Relaxed structures from a DFT study of interstitial H in amorphous In-Zn oxide (In:Zn = 1:5)

They can include metastable forms and reference structures, such as a clean host or a free molecule. Learned potentials proposed many of the starting structures, and made any amorphous part.

A periodic cell (HIn12O78Zn60, charge +1), relaxed in r2SCAN:
151
Lattice="12.2209 0 0 0 12.2209 0 0 0 12.2209" pbc="T T T"
O 3.134 0.426 0.019
Zn 7.762 1.136 0.086
Zn 3.44 5.931 0.168
In 4.99 11.709 0.311
Zn 3.594 2.301 0.405
Zn 10.426 6.166 0.447
O 5.723 1.701 0.451
O 0.188 5.88 0.506
O 0.349 10.138 0.546
O 2.854 4.129 0.63
Zn 6.486 5.512 0.633
O 11.974 0.66 0.713
Zn 0.898 4.042 0.706
Zn 1.515 11.827 0.745
Zn 10.434 1.947 0.902
In 10.693 11.168 0.914
O 10.362 7.996 1.077
O 9.209 0.357 1.241
O 8.424 5.792 1.208
O 7.07 9.135 1.168
O 2.886 7.648 1.283
In 4.92 8.543 1.254
Zn 1.187 8.597 1.253
Zn 8.39 7.8 1.578
O 5.399 4.697 1.999
O 4.952 10.63 2.143
O 7.992 2.835 2.177
In 5.917 2.736 2.333
O 10.704 3.159 2.43
O 3.744 2.374 2.489
H 11.61 3.562 2.477
Zn 3.052 4.24 2.604
Zn 0.182 5.923 2.583
Zn 8.984 4.54 2.712
O 1.959 11.695 2.663
O 0.932 4.136 2.775
Zn 8.542 1.089 2.881
Zn 6.705 10.137 2.875
O 10.837 10.483 2.946
O 0.599 7.801 2.962
O 5.652 7.606 3.053
Zn 2.596 7.543 3.345
In 10.753 8.204 3.328
O 10.614 5.99 3.437
O 8.69 8.676 3.426
Zn 3.512 10.767 3.409
Zn 5.145 5.849 3.532
O 7.511 11.777 3.461
Zn 0.242 11.38 3.551
In 2.579 1.282 3.812
O 3.117 5.766 3.788
Zn 9.129 10.722 3.885
O 0.51 1.094 4.247
Zn 11.148 2.201 4.239
O 6.211 2.128 4.345
Zn 7.092 7.942 4.326
O 2.983 9.144 4.306
O 9.491 1.321 4.573
O 4.044 0.009 4.702
Zn 6.065 0.149 4.66
O 8.53 4.505 4.674
Zn 1.105 4.13 4.791
Zn 8.027 2.656 4.932
O 6.361 9.71 4.897
O 2.713 2.985 5.194
O 5.281 4.895 5.221
Zn 10.372 5.128 5.205
Zn 4.803 3.038 5.35
O 0.362 10.742 5.415
O 10.866 8.204 5.53
Zn 4.63 9.109 5.466
O 11.563 3.584 5.581
Zn 3.415 5.719 5.802
O 9.348 10.897 5.792
Zn 7.077 5.141 5.869
O 1.191 5.729 5.934
Zn 1.903 9.777 5.896
O 7.412 7.063 6.006
Zn 0.216 7.298 6.034
Zn 0.738 0.345 6.062
O 4.163 7.411 6.406
Zn 11.015 9.997 6.403
Zn 9.242 7.518 6.558
O 6.347 12.09 6.57
In 9.39 0.563 6.674
In 7.467 10.32 6.738
O 8.338 2.3 6.858
O 3.55 10.143 6.858
In 4.252 12.127 6.995
O 11.417 0.928 7.128
O 4.768 2.122 7.119
O 10.017 5.767 7.113
O 2.253 0.683 7.194
Zn 5.892 7.258 7.271
O 1.248 8.347 7.329
In 2.76 2.709 7.375
Zn 11.621 2.845 7.429
Zn 8.999 4.077 7.623
O 3.109 4.82 7.577
O 7.081 4.384 7.705
Zn 6.573 2.417 7.778
Zn 1.121 5.221 7.829
Zn 3.165 8.368 7.789
O 6.151 9.133 7.823
O 9 9.057 7.757
O 11.646 10.453 8.213
O 1.052 3.28 8.47
O 8.391 11.697 8.461
Zn 0.121 0.017 8.657
O 10.258 3.223 8.829
O 5.477 6.437 9.012
Zn 7.689 8.401 9.031
Zn 0.289 8.819 8.957
Zn 3.777 5.721 9.09
In 10.214 6.461 9.243
O 4.762 11.895 9.204
O 12.212 5.764 9.3
Zn 5.107 9.986 9.283
Zn 6.926 5.224 9.437
In 9.91 10.548 9.415
Zn 6.751 0.001 9.499
O 8.218 6.636 9.458
O 7.147 1.915 9.614
O 3.759 8.542 9.572
Zn 9.283 1.728 9.789
O 10.758 8.396 9.827
O 10.7 0.382 9.969
O 1.378 0.171 10.055
Zn 3.221 0.564 10.144
Zn 11.462 3.999 10.159
Zn 2.163 3.553 10.341
O 3.809 2.501 10.423
O 6.646 9.179 10.432
Zn 5.388 7.692 10.512
O 2.617 5.512 10.568
Zn 5.756 2.698 10.803
O 1.008 8.375 10.797
Zn 0.918 6.435 10.922
Zn 0.009 1.112 11.043
O 10.129 5.188 11.043
Zn 2.685 9.143 11.075
O 6.713 4.385 11.196
O 0.476 3.057 11.307
O 9.665 10.229 11.531
O 6.856 11.797 11.503
Zn 8.585 4.208 11.616
O 9.176 2.391 11.677
Zn 11.233 8.793 11.674
Zn 7.714 10.04 11.8
O 4.184 9.85 11.913
O 5.18 6.82 12.2

A periodic cell (HIn12O78Zn60, charge +1), relaxed in HSE06:
151
Lattice="12.2209 0 0 0 12.2209 0 0 0 12.2209" pbc="T T T"
O 3.143 0.412 0.024
Zn 7.76 1.138 0.114
Zn 3.44 5.933 0.167
In 4.984 11.694 0.313
Zn 3.604 2.297 0.413
Zn 10.421 6.167 0.448
O 5.718 1.705 0.467
O 0.182 5.888 0.502
O 0.339 10.132 0.544
O 2.858 4.132 0.645
Zn 6.478 5.506 0.623
O 11.97 0.649 0.702
Zn 0.908 4.063 0.697
Zn 1.512 11.827 0.758
Zn 10.429 1.934 0.908
In 10.698 11.164 0.916
O 10.361 7.997 1.076
O 9.218 0.346 1.247
O 8.429 5.773 1.205
O 7.071 9.125 1.165
O 2.887 7.659 1.278
In 4.926 8.536 1.252
Zn 1.165 8.579 1.252
Zn 8.399 7.798 1.585
O 5.42 4.685 2.002
O 4.95 10.625 2.135
O 7.982 2.804 2.18
In 5.912 2.732 2.34
O 10.706 3.157 2.427
O 3.742 2.37 2.502
H 11.606 3.559 2.477
Zn 3.029 4.227 2.618
Zn 0.17 5.923 2.581
Zn 8.964 4.516 2.711
O 1.955 11.703 2.671
O 0.919 4.138 2.779
Zn 8.544 1.064 2.89
Zn 6.693 10.126 2.874
O 10.838 10.48 2.941
O 5.66 7.605 3.043
O 0.593 7.8 2.965
Zn 2.595 7.551 3.334
In 10.754 8.198 3.331
O 10.614 6.001 3.442
O 8.699 8.666 3.429
Zn 3.51 10.773 3.401
Zn 5.133 5.848 3.516
O 7.513 11.755 3.462
Zn 0.24 11.379 3.566
In 2.582 1.278 3.818
O 3.116 5.772 3.783
Zn 9.128 10.695 3.894
Zn 11.152 2.2 4.24
O 0.522 1.099 4.25
O 6.215 2.123 4.339
Zn 7.094 7.942 4.332
O 2.987 9.15 4.305
O 9.496 1.317 4.575
O 4.041 0.013 4.696
Zn 6.067 0.145 4.66
O 8.528 4.496 4.672
Zn 1.097 4.135 4.797
Zn 8.034 2.646 4.935
O 6.366 9.702 4.903
O 2.715 2.989 5.183
O 5.282 4.895 5.212
Zn 10.367 5.124 5.201
Zn 4.811 3.038 5.346
O 0.362 10.746 5.426
O 10.865 8.205 5.525
Zn 4.627 9.115 5.473
O 11.559 3.58 5.585
Zn 3.422 5.723 5.8
O 9.341 10.907 5.799
Zn 7.074 5.142 5.867
O 1.182 5.732 5.938
Zn 1.91 9.785 5.891
O 7.408 7.057 6.009
Zn 0.221 7.31 6.044
Zn 0.734 0.349 6.064
O 4.16 7.416 6.412
Zn 11.008 9.996 6.406
Zn 9.236 7.52 6.565
O 6.336 12.078 6.568
In 9.395 0.562 6.67
In 7.466 10.326 6.739
O 8.344 2.287 6.858
O 3.555 10.16 6.857
In 4.255 12.135 6.993
O 11.411 0.923 7.129
O 4.768 2.126 7.117
O 10.021 5.773 7.114
O 2.27 0.696 7.169
In 2.764 2.711 7.346
Zn 5.886 7.265 7.275
O 1.245 8.363 7.332
Zn 11.624 2.835 7.436
Zn 9.005 4.077 7.618
O 3.114 4.812 7.574
O 7.09 4.378 7.701
O 9 9.074 7.749
Zn 6.579 2.419 7.783
Zn 1.126 5.208 7.825
Zn 3.162 8.388 7.781
O 6.162 9.136 7.815
O 11.63 10.453 8.225
O 1.07 3.272 8.451
O 8.394 11.701 8.464
Zn 0.103 0.012 8.669
O 10.259 3.224 8.828
O 5.476 6.439 9.019
Zn 7.698 8.411 9.027
Zn 0.282 8.827 8.965
Zn 3.791 5.693 9.092
In 10.219 6.466 9.241
O 4.764 11.895 9.198
O 12.207 5.761 9.292
Zn 5.108 9.986 9.262
Zn 6.934 5.239 9.427
O 8.23 6.64 9.418
In 9.906 10.566 9.416
Zn 6.752 0.004 9.515
O 7.14 1.913 9.62
O 3.765 8.549 9.562
Zn 9.285 1.736 9.794
O 10.752 8.39 9.826
O 1.383 0.192 10.042
O 10.7 0.385 9.969
Zn 3.228 0.572 10.15
Zn 11.451 4.012 10.162
Zn 2.156 3.547 10.333
O 3.809 2.506 10.447
O 6.654 9.189 10.421
Zn 5.391 7.706 10.511
O 2.617 5.508 10.567
Zn 5.763 2.699 10.819
O 1.011 8.376 10.799
Zn 0.918 6.439 10.906
Zn 0.017 1.116 11.041
O 10.119 5.205 11.033
Zn 2.698 9.133 11.066
O 6.723 4.391 11.186
O 0.468 3.069 11.304
O 9.667 10.244 11.523
O 6.842 11.803 11.525
Zn 8.59 4.209 11.632
O 9.172 2.39 11.684
Zn 11.219 8.807 11.668
Zn 7.707 10.046 11.803
O 4.19 9.838 11.924
O 5.179 6.825 12.197

A periodic cell (HIn12O78Zn60, charge -1), relaxed in r2SCAN:
151
Lattice="12.2209 0 0 0 12.2209 0 0 0 12.2209" pbc="T T T"
Zn 7.693 1.236 0.178
Zn 3.357 5.974 0.222
In 4.989 11.717 0.302
O 5.561 1.737 0.409
Zn 10.83 6.335 0.372
O 0.404 10.054 0.53
Zn 3.521 2.23 0.596
O 2.821 4.066 0.554
Zn 6.35 5.415 0.626
O 11.928 0.559 0.721
Zn 1.487 11.754 0.718
Zn 10.315 1.796 0.879
In 10.685 11 0.886
O 7.055 9.074 1.139
O 9.16 0.193 1.205
Zn 0.165 3.57 1.21
H 11.874 5.234 1.171
O 8.245 5.605 1.221
O 10.177 7.915 1.237
Zn 1.075 8.322 1.234
In 4.903 8.517 1.25
O 2.924 7.601 1.36
Zn 8.287 7.626 1.556
O 5.272 4.635 2.025
O 7.885 2.613 2.061
O 4.961 10.626 2.135
O 10.684 3.103 2.251
In 5.856 2.699 2.39
Zn 3.006 4.276 2.543
O 3.71 2.363 2.58
Zn 9.041 4.393 2.633
O 1.945 11.741 2.648
Zn 0.05 5.659 2.82
Zn 8.587 0.97 2.88
Zn 6.716 10.062 2.86
O 10.843 10.442 2.946
O 1.067 3.983 2.963
O 5.715 7.533 3.01
O 0.547 7.573 3.05
In 10.667 8.105 3.3
Zn 2.555 7.507 3.366
Zn 3.486 10.779 3.358
O 8.619 8.687 3.481
Zn 0.202 11.44 3.515
O 7.469 11.73 3.469
Zn 5.136 5.821 3.561
O 10.504 5.917 3.573
O 3.144 5.758 3.806
Zn 9.103 10.651 3.844
In 2.534 1.292 3.891
Zn 11.15 2.324 4.017
O 0.462 1.124 4.256
O 3.001 9.141 4.254
O 6.148 2.097 4.399
Zn 7.064 7.9 4.362
O 9.523 1.348 4.536
Zn 6.018 0.103 4.649
O 8.447 4.402 4.599
O 3.995 12.197 4.719
Zn 7.987 2.567 4.939
Zn 1.118 3.958 4.947
O 6.319 9.679 4.891
O 5.255 4.84 5.246
Zn 10.244 5.044 5.272
O 2.694 2.865 5.39
Zn 4.712 2.998 5.435
O 0.385 10.812 5.375
O 10.854 8.196 5.497
Zn 4.604 9.084 5.479
O 11.485 3.549 5.568
O 9.314 10.919 5.743
Zn 3.39 5.675 5.813
Zn 0.231 7.242 5.826
Zn 1.916 9.804 5.794
Zn 7.062 5.066 5.856
O 1.198 5.668 5.907
O 7.403 6.987 6.012
Zn 0.738 0.415 6.084
Zn 11.002 10.027 6.24
O 4.146 7.379 6.409
Zn 9.242 7.496 6.547
In 9.432 0.563 6.638
O 6.299 12.06 6.559
In 7.452 10.318 6.71
O 3.532 10.138 6.85
O 8.345 2.271 6.874
In 4.215 12.123 7.011
O 11.411 0.973 7.139
O 9.967 5.746 7.141
O 1.279 8.343 7.07
O 4.763 2.077 7.191
O 2.216 0.661 7.323
Zn 5.876 7.208 7.266
Zn 11.555 2.882 7.42
O 3.102 4.787 7.608
Zn 8.972 4.064 7.686
O 7.062 4.35 7.718
O 8.955 9.046 7.692
Zn 6.577 2.368 7.786
In 2.808 2.663 7.767
Zn 1.113 5.158 7.783
Zn 3.129 8.37 7.783
O 6.16 9.09 7.78
O 11.522 10.608 8.044
O 8.343 11.672 8.437
O 0.919 3.289 8.494
Zn 0.207 8.969 8.53
Zn 0.1 0.076 8.672
O 10.249 3.278 8.893
O 5.526 6.398 9.02
Zn 7.698 8.366 9.002
Zn 3.849 5.628 9.102
O 0.04 5.83 9.22
Zn 5.173 9.988 9.215
O 4.741 11.883 9.247
In 10.253 6.473 9.28
In 9.877 10.553 9.372
Zn 6.973 5.19 9.472
O 8.249 6.624 9.507
O 3.87 8.531 9.515
O 7.099 1.898 9.629
O 10.815 8.46 9.612
Zn 6.761 12.206 9.553
Zn 9.259 1.797 9.841
O 10.655 0.413 9.974
O 1.321 0.166 10.112
Zn 3.165 0.595 10.141
O 3.685 2.58 10.085
Zn 11.593 4.052 10.152
O 1.196 8.852 10.165
Zn 1.19 6.869 10.433
O 6.68 9.195 10.404
Zn 5.413 7.686 10.508
O 2.666 5.626 10.581
Zn 5.658 2.708 10.758
Zn 2.199 3.687 10.879
Zn 2.762 9.454 10.858
Zn 12.172 1.14 11.077
O 10.245 5.251 11.098
O 6.71 4.333 11.194
Zn 11.645 8.889 11.341
O 0.394 3.071 11.515
O 9.697 10.134 11.459
O 6.876 11.821 11.563
O 9.106 2.447 11.697
Zn 8.653 4.346 11.787
Zn 7.745 10.031 11.812
O 4.19 9.873 11.921
O 0.26 7.232 12.065
O 3.104 0.432 12.219
O 5.153 6.807 12.182

A periodic cell (HIn12O78Zn60, charge -1), relaxed in HSE06:
151
Lattice="12.2209 0 0 0 12.2209 0 0 0 12.2209" pbc="T T T"
Zn 7.712 1.224 0.227
Zn 3.373 5.972 0.216
In 4.965 11.725 0.288
O 5.451 1.741 0.366
Zn 10.809 6.35 0.357
O 0.404 10.046 0.53
Zn 3.479 2.218 0.595
O 2.801 4.071 0.558
Zn 6.365 5.404 0.627
O 11.93 0.553 0.72
Zn 1.476 11.753 0.749
Zn 10.303 1.773 0.904
In 10.704 10.98 0.891
O 7.055 9.082 1.147
O 9.203 0.142 1.228
Zn 0.143 3.59 1.208
H 11.852 5.254 1.189
O 8.266 5.602 1.239
Zn 1.07 8.308 1.228
In 4.915 8.519 1.238
O 2.935 7.614 1.35
O 10.183 7.916 1.261
Zn 8.295 7.649 1.581
O 7.781 2.42 1.928
O 5.285 4.612 2.015
O 4.948 10.634 2.115
O 10.65 3.12 2.252
In 5.815 2.668 2.358
Zn 2.982 4.257 2.549
O 3.684 2.351 2.582
Zn 9.179 4.561 2.676
O 1.939 11.743 2.67
Zn 0.084 5.683 2.836
Zn 8.568 0.922 2.883
Zn 6.68 10.06 2.869
O 1.044 3.986 2.965
O 5.712 7.533 3.001
O 10.852 10.423 2.955
O 0.557 7.587 3.054
In 10.686 8.116 3.308
Zn 2.579 7.52 3.352
Zn 3.49 10.787 3.357
Zn 5.128 5.808 3.534
O 8.632 8.653 3.492
Zn 0.2 11.437 3.541
O 7.471 11.69 3.497
O 10.529 5.926 3.596
O 3.141 5.759 3.794
In 2.535 1.286 3.909
Zn 9.1 10.608 3.855
Zn 11.145 2.321 4.014
O 0.469 1.13 4.264
O 3.006 9.15 4.258
O 6.155 2.109 4.372
Zn 7.057 7.895 4.367
O 9.512 1.349 4.52
O 8.463 4.411 4.583
Zn 6.025 0.122 4.656
O 4.001 12.204 4.715
Zn 7.995 2.581 4.915
O 6.324 9.661 4.903
Zn 1.118 3.954 4.954
O 5.263 4.848 5.234
Zn 10.261 5.038 5.301
O 2.704 2.873 5.372
Zn 4.722 3.003 5.425
O 0.386 10.816 5.396
O 10.859 8.198 5.496
Zn 4.601 9.092 5.489
O 11.485 3.538 5.569
Zn 3.4 5.679 5.808
Zn 0.245 7.262 5.847
Zn 1.925 9.813 5.799
O 9.307 10.928 5.75
Zn 7.066 5.07 5.851
O 1.186 5.671 5.905
O 7.401 6.983 6.016
Zn 0.734 0.419 6.096
Zn 10.994 10.031 6.249
O 4.148 7.383 6.413
In 9.418 0.57 6.614
Zn 9.236 7.502 6.553
O 6.296 12.05 6.558
In 7.451 10.322 6.717
O 8.344 2.271 6.851
O 3.541 10.157 6.852
In 4.225 12.133 7.01
O 11.387 0.96 7.128
O 9.97 5.753 7.146
O 1.283 8.362 7.08
O 4.771 2.083 7.18
O 2.246 0.68 7.29
Zn 5.875 7.214 7.274
Zn 11.558 2.863 7.424
O 3.106 4.785 7.601
Zn 8.973 4.063 7.689
O 7.072 4.353 7.714
O 8.956 9.059 7.686
Zn 6.584 2.379 7.786
In 2.822 2.667 7.757
Zn 1.116 5.144 7.779
Zn 3.139 8.389 7.776
O 6.172 9.093 7.782
O 11.507 10.6 8.057
O 8.341 11.671 8.446
O 0.933 3.279 8.458
Zn 0.214 8.984 8.548
Zn 0.053 0.078 8.682
O 10.247 3.269 8.886
O 5.525 6.398 9.029
Zn 7.709 8.381 9.006
Zn 3.859 5.606 9.101
O 0.03 5.817 9.216
Zn 5.18 9.989 9.211
O 4.745 11.883 9.247
In 10.257 6.48 9.281
In 9.871 10.563 9.376
Zn 6.981 5.204 9.47
O 8.262 6.63 9.467
O 3.881 8.536 9.509
O 7.096 1.904 9.625
O 10.814 8.454 9.612
Zn 6.761 12.217 9.574
Zn 9.262 1.79 9.844
O 10.653 0.404 9.976
O 1.312 0.191 10.077
Zn 3.155 0.613 10.132
O 3.663 2.595 10.057
Zn 11.563 4.055 10.159
O 1.207 8.834 10.172
Zn 1.175 6.851 10.434
O 6.692 9.207 10.405
Zn 5.422 7.695 10.507
O 2.672 5.634 10.579
Zn 5.664 2.698 10.775
Zn 2.192 3.698 10.877
Zn 2.779 9.44 10.852
Zn 12.182 1.136 11.083
O 10.222 5.263 11.09
O 6.727 4.335 11.191
Zn 11.659 8.89 11.331
O 0.379 3.083 11.511
O 9.705 10.139 11.455
O 6.867 11.844 11.595
O 9.138 2.429 11.693
Zn 8.659 4.314 11.804
Zn 7.743 10.051 11.822
O 4.204 9.87 11.919
O 0.25 7.225 12.064
O 3.071 0.409 12.207
O 5.169 6.81 12.185

A periodic cell (HIn12O78Zn60, charge +1), relaxed in r2SCAN:
151
Lattice="12.2209 0 0 0 12.2209 0 0 0 12.2209" pbc="T T T"
O 3.197 0.49 0.022
O 5.153 6.826 0.029
Zn 3.42 5.905 0.323
In 4.979 11.657 0.297
Zn 10.332 6.075 0.427
O 5.733 1.742 0.468
Zn 6.542 5.54 0.548
O 2.8 3.993 0.649
O 0.073 5.696 0.574
O 0.355 10.117 0.561
Zn 3.637 2.217 0.729
Zn 1.666 11.667 0.723
O 12.167 0.546 0.766
Zn 9.774 2.392 0.929
In 10.668 11.236 0.861
Zn 0.497 3.748 1
O 9.124 0.401 1.141
O 10.376 7.953 1.063
O 8.378 5.956 1.218
O 7.042 9.218 1.187
H 11.93 1.365 1.328
In 4.895 8.54 1.308
Zn 1.167 8.567 1.286
O 2.861 7.603 1.357
Zn 8.402 7.923 1.537
O 11.316 2.663 1.922
O 5.533 4.711 1.979
O 8.246 2.963 2.217
O 4.958 10.665 2.166
In 6.087 2.778 2.321
Zn 0.147 5.844 2.615
O 3.859 2.445 2.679
Zn 3.002 4.257 2.665
O 2.018 11.738 2.669
Zn 8.811 4.893 2.796
Zn 8.68 1.015 2.895
Zn 6.704 10.213 2.894
O 10.854 10.54 2.898
O 1.055 4.187 2.964
O 0.572 7.748 2.984
O 5.666 7.614 3.078
In 10.757 8.19 3.309
O 10.546 5.96 3.419
Zn 2.563 7.525 3.404
O 8.714 8.707 3.431
Zn 3.53 10.796 3.446
Zn 5.182 5.832 3.522
Zn 0.274 11.424 3.54
O 7.564 11.804 3.538
O 3.204 5.798 3.823
In 2.623 1.314 3.919
Zn 11.323 2.364 3.871
Zn 9.175 10.688 3.888
O 0.565 1.109 4.282
O 6.311 2.179 4.321
Zn 7.111 7.954 4.32
O 2.958 9.163 4.299
O 9.664 1.444 4.488
O 4.105 0.02 4.75
Zn 6.121 0.235 4.732
O 8.487 4.621 4.7
Zn 8.153 2.726 4.853
Zn 1.143 4.092 4.929
O 6.349 9.718 4.884
O 5.297 4.889 5.231
Zn 10.37 5.141 5.231
O 2.726 2.96 5.348
Zn 4.787 3.034 5.336
Zn 4.609 9.098 5.433
O 0.382 10.778 5.405
O 11.508 3.571 5.472
O 10.853 8.218 5.539
Zn 3.439 5.689 5.842
O 9.362 10.914 5.798
Zn 7.054 5.204 5.915
Zn 1.896 9.789 5.912
O 1.194 5.749 5.97
O 7.426 7.137 6.041
Zn 0.207 7.304 6.049
Zn 0.765 0.395 6.097
O 4.155 7.421 6.398
Zn 11.062 10.028 6.399
In 9.456 0.617 6.571
Zn 9.257 7.559 6.627
O 6.4 12.083 6.647
In 7.459 10.29 6.671
O 8.341 2.314 6.775
O 3.562 10.139 6.843
In 4.242 12.127 7.009
O 4.778 2.089 7.072
O 10.019 5.78 7.141
O 11.437 0.856 7.199
O 2.236 0.667 7.334
Zn 11.597 2.8 7.282
Zn 5.867 7.309 7.276
O 1.25 8.349 7.337
Zn 9.013 4.042 7.636
O 3.111 4.833 7.635
Zn 6.575 2.429 7.713
In 2.826 2.701 7.659
O 7.107 4.394 7.695
Zn 1.115 5.203 7.847
Zn 3.164 8.372 7.79
O 6.163 9.164 7.843
O 8.959 9.158 7.813
O 11.693 10.398 8.218
O 0.909 3.29 8.351
O 8.594 12.004 8.622
Zn 0.247 12.146 8.706
O 10.25 3.117 8.796
O 5.4 6.484 9.003
Zn 0.283 8.735 8.984
Zn 7.666 8.405 9.072
Zn 3.705 5.723 9.167
O 4.746 11.878 9.182
O 0.015 5.761 9.349
In 10.225 6.414 9.279
Zn 5.1 9.988 9.289
Zn 6.718 0.06 9.36
Zn 6.847 5.285 9.364
In 9.962 10.537 9.417
O 8.214 6.634 9.457
Zn 9.45 1.47 9.647
O 6.913 1.96 9.566
O 3.712 8.594 9.587
O 10.727 8.373 9.831
O 3.702 2.551 10.021
Zn 11.613 3.889 10.006
O 10.9 0.247 10.12
Zn 3.229 0.579 10.116
O 1.455 12.183 10.186
O 6.577 9.125 10.471
Zn 5.279 7.679 10.551
Zn 5.573 2.74 10.701
O 2.648 5.579 10.719
Zn 2.321 3.615 10.87
O 0.949 8.278 10.854
O 10.12 5.063 10.991
Zn 0.15 1.118 11.066
Zn 8.501 4.103 11.086
O 6.617 4.407 11.118
Zn 0.856 6.324 11.067
Zn 2.594 9.135 11.072
O 0.512 3.018 11.338
O 8.972 2.296 11.429
O 6.753 11.731 11.396
O 9.64 10.21 11.54
Zn 11.232 8.765 11.688
Zn 7.692 10.028 11.765
O 4.028 9.842 12.027
Zn 7.65 1.043 12.098

A periodic cell (HIn12O78Zn60, charge +1), relaxed in HSE06:
151
Lattice="12.2209 0 0 0 12.2209 0 0 0 12.2209" pbc="T T T"
O 3.211 0.475 0.035
O 5.154 6.83 0.027
Zn 3.419 5.909 0.317
In 4.965 11.625 0.296
Zn 10.324 6.085 0.423
O 5.747 1.761 0.491
Zn 6.542 5.539 0.541
O 0.061 5.699 0.568
O 0.35 10.118 0.561
Zn 3.665 2.214 0.732
O 2.809 3.993 0.658
Zn 1.66 11.677 0.74
O 12.157 0.54 0.758
Zn 9.772 2.364 0.95
In 10.671 11.227 0.871
Zn 0.488 3.752 0.996
O 10.379 7.961 1.065
O 9.131 0.385 1.154
O 8.382 5.953 1.221
O 7.043 9.208 1.183
H 11.927 1.358 1.317
In 4.9 8.526 1.31
Zn 1.151 8.563 1.295
O 2.859 7.61 1.355
Zn 8.408 7.92 1.547
O 11.33 2.64 1.916
O 5.559 4.707 1.984
O 8.246 2.948 2.226
O 4.953 10.651 2.158
In 6.091 2.785 2.33
Zn 0.134 5.852 2.603
O 3.859 2.439 2.688
Zn 2.981 4.241 2.673
O 2.016 11.739 2.678
Zn 8.803 4.89 2.799
Zn 8.663 0.999 2.904
Zn 6.693 10.196 2.893
O 10.852 10.541 2.898
O 1.04 4.198 2.961
O 0.562 7.752 2.991
O 5.672 7.616 3.074
In 10.753 8.18 3.314
O 10.54 5.968 3.419
Zn 2.563 7.529 3.396
O 8.72 8.697 3.435
Zn 3.53 10.799 3.44
Zn 5.169 5.833 3.51
O 7.561 11.782 3.535
Zn 0.274 11.42 3.555
O 3.199 5.798 3.817
In 2.629 1.31 3.921
Zn 11.329 2.345 3.871
Zn 9.174 10.67 3.898
O 0.585 1.107 4.286
O 6.321 2.172 4.311
Zn 7.111 7.954 4.33
O 2.962 9.166 4.301
O 9.663 1.432 4.486
O 4.101 0.024 4.745
Zn 6.121 0.23 4.727
O 8.486 4.615 4.701
Zn 8.164 2.722 4.855
Zn 1.13 4.104 4.923
O 6.354 9.711 4.893
O 5.297 4.889 5.223
Zn 10.368 5.135 5.227
O 2.726 2.969 5.327
Zn 4.799 3.033 5.325
Zn 4.606 9.103 5.444
O 0.378 10.774 5.416
O 11.502 3.563 5.467
O 10.848 8.216 5.536
Zn 3.446 5.693 5.838
O 9.352 10.926 5.805
Zn 7.051 5.199 5.914
Zn 1.904 9.797 5.91
O 1.181 5.753 5.971
O 7.418 7.128 6.046
Zn 0.756 0.388 6.099
Zn 0.21 7.319 6.061
O 4.152 7.425 6.405
Zn 11.051 10.026 6.404
In 9.457 0.618 6.564
Zn 9.246 7.556 6.635
O 6.391 12.074 6.638
In 7.455 10.297 6.671
O 8.347 2.303 6.774
O 3.566 10.156 6.844
In 4.249 12.135 7.007
O 4.774 2.096 7.068
O 10.027 5.784 7.141
O 11.427 0.852 7.192
O 2.256 0.677 7.298
Zn 11.592 2.794 7.284
Zn 5.86 7.315 7.284
O 1.245 8.365 7.343
In 2.811 2.705 7.588
Zn 9.015 4.043 7.63
O 3.111 4.823 7.631
Zn 6.576 2.432 7.72
O 7.112 4.387 7.693
Zn 1.116 5.191 7.841
Zn 3.158 8.389 7.783
O 6.172 9.168 7.834
O 8.959 9.176 7.803
O 11.677 10.399 8.229
O 0.922 3.28 8.32
O 8.589 11.999 8.628
Zn 0.224 12.148 8.717
O 10.247 3.121 8.796
O 5.396 6.485 9.013
Zn 0.272 8.744 8.992
Zn 7.676 8.419 9.066
Zn 3.724 5.681 9.171
O 4.751 11.88 9.175
O 0.009 5.759 9.34
In 10.229 6.42 9.276
Zn 5.097 9.987 9.268
Zn 6.715 0.067 9.387
Zn 6.856 5.303 9.352
O 8.227 6.642 9.405
In 9.958 10.555 9.418
Zn 9.441 1.471 9.648
O 6.923 1.962 9.57
O 3.718 8.599 9.578
O 10.716 8.37 9.831
Zn 11.603 3.902 10.007
O 10.899 0.255 10.109
Zn 3.24 0.606 10.115
O 3.731 2.559 10.086
O 1.463 0 10.166
O 6.587 9.138 10.458
Zn 5.287 7.695 10.551
Zn 5.601 2.748 10.724
O 2.648 5.582 10.718
Zn 2.324 3.618 10.884
O 0.944 8.28 10.861
O 10.11 5.083 10.978
Zn 0.151 1.122 11.066
Zn 8.518 4.081 11.091
O 6.645 4.421 11.107
Zn 0.855 6.325 11.054
Zn 2.606 9.112 11.064
O 0.508 3.027 11.327
O 8.975 2.281 11.444
O 6.734 11.736 11.424
O 9.643 10.229 11.535
Zn 11.223 8.78 11.683
Zn 7.686 10.034 11.771
O 4.035 9.815 12.035
Zn 7.645 1.039 12.134
